Relaxed structures from a DFT study of a regular Si-Si bond near the interface of SiO2 on Si(001) under 1.5% biaxial tension

They can include metastable forms and reference structures, such as a clean host or a free molecule. Learned potentials proposed many of the starting structures, and made any amorphous part.

A periodic cell (H12O138Si266, charge +2), relaxed in HSE06:
416
Lattice="11.0519 11.0519 0 -11.0519 11.0519 0 0.5807 0.1501 29.684" pbc="T T T"
O -8.192 8.311 0.192
O 2.862 8.31 0.184
O -2.602 2.739 0.292
O -2.604 13.793 0.291
Si 1.703 7.21 0.624
Si 3.99 9.439 0.641
Si 1.702 18.261 0.629
Si -1.747 9.246 0.739
Si -7.067 9.442 0.651
Si -9.731 12.324 0.719
Si 1.321 12.322 0.719
Si -6.579 15.239 0.653
Si 4.468 15.234 0.659
Si -1.746 20.298 0.736
Si -3.459 7.496 0.788
Si -3.692 12.649 0.784
Si 7.36 12.647 0.781
Si -3.457 18.547 0.785
Si -1.482 3.812 0.869
Si -1.483 14.864 0.869
Si 2.885 5.51 1.86
Si -5.377 8.326 1.935
Si 5.676 8.325 1.93
Si 2.883 16.559 1.865
Si -2.604 5.593 1.976
Si 0.098 8.328 1.965
Si -8.189 11.06 1.986
Si 2.869 11.06 1.977
Si -2.604 16.645 1.976
Si 0.095 19.378 1.967
Si -2.62 11.008 2.078
Si 8.43 11.005 2.076
Si -5.293 13.862 2.053
Si 5.759 13.858 2.053
Si 0.065 2.639 2.163
Si 0.065 13.691 2.161
Si 1.52 4.141 3.29
Si -6.752 6.87 3.253
Si 4.303 6.872 3.251
Si -9.581 9.696 3.341
Si 1.477 9.7 3.337
Si -6.76 12.45 3.303
Si 4.291 12.446 3.303
Si 1.516 15.19 3.292
Si -3.975 4.222 3.382
Si -1.184 6.885 3.352
Si -4.096 9.71 3.375
Si 6.954 9.708 3.374
Si -3.973 15.276 3.383
Si -1.187 17.935 3.354
Si -1.265 12.333 3.489
Si 9.784 12.331 3.486
Si -8.155 8.269 4.609
Si -2.642 8.287 4.646
Si 2.902 8.273 4.607
Si -2.647 19.335 4.646
Si -2.633 2.77 4.711
Si -5.411 5.545 4.694
Si 0.173 5.506 4.691
Si -5.429 11.088 4.718
Si 5.621 11.084 4.718
Si -8.151 13.825 4.651
Si -2.628 13.826 4.713
Si 2.897 13.819 4.65
Si -5.407 16.602 4.694
Si 0.17 16.555 4.694
Si 0.146 11.009 4.78
Si 0.138 22.055 4.78
Si -1.225 4.132 6.028
Si -4.015 6.923 6.018
Si 1.546 6.907 6.005
Si -1.273 9.636 6.049
Si -6.807 9.66 6
Si 4.245 9.661 6.007
Si -9.53 12.442 6.026
Si 1.525 12.443 6.04
Si -4.027 12.46 6.044
Si 7.018 12.457 6.043
Si -6.779 15.205 6.016
Si -1.223 15.184 6.04
Si 4.264 15.197 6.015
Si -4.016 17.975 6.028
Si 1.542 17.952 6.009
Si -1.282 20.682 6.052
Si -2.629 5.518 7.342
Si 0.137 2.751 7.381
Si 2.905 5.534 7.373
Si -5.408 8.302 7.357
Si 0.136 8.263 7.353
Si 5.644 8.305 7.367
Si -8.172 11.042 7.354
Si 2.884 11.042 7.37
Si -2.639 11.059 7.373
Si 8.4 11.051 7.374
Si -5.402 13.837 7.37
Si 0.141 13.808 7.399
Si 5.638 13.827 7.369
Si -2.627 16.572 7.354
Si 2.898 16.574 7.376
Si 0.125 19.305 7.355
Si 1.519 4.14 8.702
Si -1.244 6.888 8.683
Si 4.279 6.918 8.729
Si -4.032 9.685 8.704
Si 1.494 9.658 8.704
Si 7.01 9.688 8.725
Si -6.787 12.438 8.671
Si -1.256 12.427 8.739
Si 4.263 12.437 8.696
Si 9.786 12.428 8.72
Si -4.005 15.201 8.711
Si 1.521 15.193 8.733
Si 7.032 15.204 8.691
Si -1.245 17.934 8.707
Si 4.282 17.958 8.714
Si 1.491 20.707 8.685
Si 0.129 5.51 10.028
Si -2.64 8.268 10.004
Si 8.406 8.269 10.021
Si 11.168 11.022 10.039
Si -5.423 11.088 10.025
Si -8.142 13.809 10.031
Si 8.383 13.816 10.05
Si 2.869 19.336 10.037
Si 5.679 5.532 10.059
Si 2.878 8.299 10.07
Si 0.132 11.031 10.066
Si 5.622 11.084 10.062
Si -2.646 13.822 10.083
Si 2.916 13.811 10.065
Si 0.126 16.564 10.069
Si 5.676 16.579 10.055
Si 1.527 1.361 11.341
Si -6.791 9.691 11.338
Si 4.298 4.135 11.384
Si -1.287 4.17 11.357
Si -3.994 6.91 11.39
Si 1.503 6.87 11.389
Si 7.052 6.909 11.412
Si -1.283 9.629 11.358
Si 9.769 9.637 11.367
Si 4.237 9.722 11.411
Si 1.539 12.415 11.389
Si -4.075 12.452 11.409
Si 6.974 12.473 11.422
Si -1.249 15.196 11.43
Si 4.309 15.198 11.407
Si 1.517 17.938 11.404
Si 0.108 2.747 12.598
Si 2.937 5.502 12.724
Si 0.072 8.213 12.699
Si -5.403 8.328 12.656
Si 5.649 8.331 12.686
Si -8.17 11.034 12.717
Si -2.714 10.996 12.657
Si 8.338 11.006 12.663
Si 0.169 13.792 12.705
Si 2.944 16.576 12.74
Si 0.074 19.287 12.716
Si -2.622 5.536 12.774
Si 2.885 11.085 12.825
Si -5.428 13.855 12.824
Si -2.625 16.591 12.797
Si 5.644 13.868 12.854
Si -1.3 12.371 13.886
Si 9.742 12.419 13.877
Si 1.489 4.094 13.969
Si 4.281 6.984 14.038
Si 1.434 9.587 13.993
Si 4.331 18.034 14.03
Si 1.486 20.65 13.998
Si -4.064 9.645 14.065
Si 6.984 9.674 14.088
Si -6.756 12.36 14.141
Si 1.578 15.158 14.053
Si -1.26 6.896 14.166
Si 4.26 12.49 14.236
Si -3.98 15.21 14.185
Si 7.068 15.283 14.193
Si -1.235 17.94 14.18
Si -0.034 10.918 15.235
Si 11.116 11.035 15.176
Si 2.514 2.385 15.268
Si -2.516 13.743 15.348
Si 0.208 5.453 15.403
Si 5.824 5.829 15.428
Si 2.846 8.305 15.371
Si 8.523 13.776 15.357
Si 0.224 16.502 15.414
Si 2.866 19.325 15.366
Si -5.234 5.846 15.487
Si -2.695 8.313 15.473
Si 8.412 8.354 15.451
Si -5.38 11.012 15.502
Si 5.681 11.075 15.504
Si 3.067 14.078 15.59
O 1.172 1.234 15.774
O 1.032 11.942 15.941
Si -0.831 3.764 16.648
Si -0.778 14.741 16.595
Si 1.74 6.701 16.704
Si -6.968 9.735 16.712
Si 4.098 9.765 16.7
Si -1.573 9.921 16.717
Si 9.584 9.975 16.715
Si -3.69 12.228 16.695
Si 7.398 12.234 16.733
Si 4.251 15.754 16.687
Si 1.807 17.688 16.712
O 2.422 2.815 16.9
Si 4.38 5.066 17.037
Si -4.067 7.239 17.065
Si 7.029 7.251 17.066
Si 0.823 13.089 17.065
O 2.336 13.688 17.055
Si 0.869 2.247 17.151
O -2.629 11.088 17.229
O 8.518 11.118 17.226
O 3.039 16.737 17.238
O 2.965 5.717 17.335
H -7.884 10.695 17.398
H 3.188 10.679 17.444
O -4.268 13.164 17.914
O 5.08 15.1 17.927
H -1.238 4.159 18.006
O 0.959 7.331 17.973
O -0.989 9.14 18.035
O 6.876 13.126 17.993
H -1.207 15.137 17.951
O 1.041 18.348 17.99
O -0.863 20.211 17.994
O -5.991 15.194 18.119
Si -5.577 8.661 18.213
Si 5.487 8.673 18.18
O 0.508 1.251 18.35
O 0.317 12.318 18.388
O -3.434 4.55 18.67
Si -4.603 14.512 18.72
Si 6.392 14.524 18.663
O -3.405 15.602 18.671
O -1.394 17.665 18.724
Si -0.289 18.87 18.732
O -1.429 6.578 18.75
Si -0.373 7.82 18.754
Si -2.999 6.114 18.935
Si -2.942 17.166 18.937
O -4.982 9.96 19.035
O 6.111 9.957 18.994
O 4.916 7.627 19.32
O -6.149 7.632 19.356
Si 0.175 1.228 19.961
Si 0.069 12.291 19.982
O 0.092 8.277 20.228
O -5.019 14.132 20.203
O 5.931 14.203 20.157
O 0.137 19.333 20.215
O -1.526 12.231 20.326
O 9.63 12.235 20.276
O 0.845 2.592 20.472
O -3.248 6.363 20.525
Si -5.257 10.52 20.54
Si 5.849 10.538 20.495
O -10.251 10.897 20.53
O 0.713 10.908 20.549
O 0.748 13.634 20.535
O -3.191 17.394 20.527
O -6.222 11.816 20.606
O 4.874 11.818 20.57
O 3.354 13.928 20.807
O -7.623 14.006 20.774
Si 4.729 7.786 20.94
Si -6.361 7.775 20.966
O 7.291 11.006 21.023
Si 4.845 13.378 21.021
O 1.796 5.001 21.117
O -3.834 10.989 21.111
Si -6.173 13.371 21.052
O 1.763 16.022 21.138
Si 0.047 9.577 21.201
Si 0.108 20.627 21.19
Si 1.966 3.384 21.338
O 3.202 7.359 21.257
O -6 9.319 21.346
O 5.128 9.321 21.307
O 3.166 18.385 21.268
Si -2.295 11.304 21.429
Si 8.819 11.326 21.378
Si 1.903 14.399 21.364
O -1.513 9.891 21.5
O 9.605 9.919 21.474
O -5.395 6.811 21.818
O 5.688 6.798 21.769
Si -3.92 6.183 21.998
Si -3.891 17.227 21.994
Si 2.465 6.151 22.057
Si 2.441 17.17 22.065
O -3.987 4.625 22.456
O 5.354 13.583 22.539
O -3.974 15.673 22.461
O 0.816 9.246 22.569
O -5.698 13.591 22.574
O 0.86 20.291 22.564
O 1.703 2.9 22.845
O -2.22 12.071 22.831
O 8.853 12.096 22.781
O 3.597 5.343 22.875
O 1.65 13.951 22.886
O 3.583 16.373 22.881
O 1.408 6.765 23.1
O -3.15 7.025 23.144
O 1.39 17.793 23.115
O -3.144 18.079 23.142
Si -4.732 14.588 23.418
Si 6.309 14.577 23.393
H 2.092 3.364 23.592
H 2.074 14.414 23.614
Si 0.72 8.1 23.706
Si 0.73 19.146 23.704
O -0.81 7.763 24.018
O -0.812 18.85 23.999
O 7.323 13.634 24.228
Si -2.829 12.295 24.301
Si 8.24 12.297 24.259
O -3.73 13.647 24.262
Si 4.021 5.2 24.418
O -5.647 15.433 24.446
O 5.396 15.402 24.441
Si 4.019 16.233 24.419
Si -2.273 7.313 24.478
Si -2.261 18.373 24.475
O -3.695 10.969 24.708
O 7.389 10.959 24.666
O 1.438 8.603 25.045
O 1.442 19.645 25.049
O 2.799 4.335 25.056
O 4.2 6.662 25.057
O 2.797 15.38 25.07
O 4.209 17.694 25.061
O 9.505 12.561 25.232
O -2.161 5.92 25.311
O -1.565 12.555 25.274
O -2.135 16.979 25.302
O -2.888 8.524 25.383
O 8.166 8.521 25.384
O -5.414 8.891 25.469
O 5.643 8.903 25.458
H -8.152 10.619 25.483
H 2.885 10.638 25.474
Si 7.064 9.691 25.649
Si -3.998 9.682 25.669
O 0.83 2.747 25.881
O 0.822 13.797 25.897
Si 4.714 7.75 26.147
Si -8.801 9.479 26.14
Si 2.244 9.495 26.134
Si -6.338 7.731 26.152
Si -0.666 2.271 26.349
Si 2.103 3.633 26.342
Si -0.671 13.328 26.373
Si 2.098 14.682 26.352
O -1.463 3.652 26.712
O 3.409 8.511 26.747
O -1.464 14.715 26.724
Si -1.886 16.29 26.75
Si -1.892 5.227 26.751
O -7.645 8.487 26.755
O -7.816 13.756 27.018
O 3.228 13.751 27.03
O 7.035 10.355 27.135
O -5.588 15.225 27.148
O -5.485 6.864 27.243
O 5.559 6.873 27.236
O 1.209 10.074 27.248
O -4.026 10.332 27.162
O 5.459 15.22 27.153
O 1.669 4.816 27.337
O 1.667 15.87 27.343
O 1.215 21.116 27.25
O -0.433 1.156 27.518
O -0.678 6.067 27.454
O -0.433 12.221 27.548
O -5.603 12.512 27.491
O 5.443 12.511 27.493
O -0.676 17.129 27.46
O -3.277 5.363 27.573
O -3.28 16.437 27.556
Si -6.371 13.918 27.724
Si 4.674 13.915 27.73
Si -4.869 16.533 27.809
Si 6.185 16.523 27.817
Si 0.228 10.899 28.245
Si 11.281 10.897 28.236
Si -4.803 11.29 28.215
Si 6.254 11.292 28.205
Si 0.623 5.576 28.298
Si 0.622 16.632 28.302
O -0.89 9.88 28.854
O 10.164 9.882 28.852
O 1.446 6.775 29.009
H -3.168 7.392 29.042
O 5.222 10.338 29.017
O -5.846 10.352 29.03
O 1.446 17.83 29.013
H -3.163 18.441 29.039
O -3.723 12.002 29.181
O 7.332 12.002 29.175
O -6.57 14.248 29.298
O 4.477 14.244 29.305
H 2.479 2.339 29.42
O 0.061 4.502 29.355
H 2.467 13.386 29.411
O 0.058 15.558 29.357
O -5.144 16.456 29.411
O 5.906 16.45 29.419
O -10.023 11.38 29.552
O 1.031 11.365 29.565
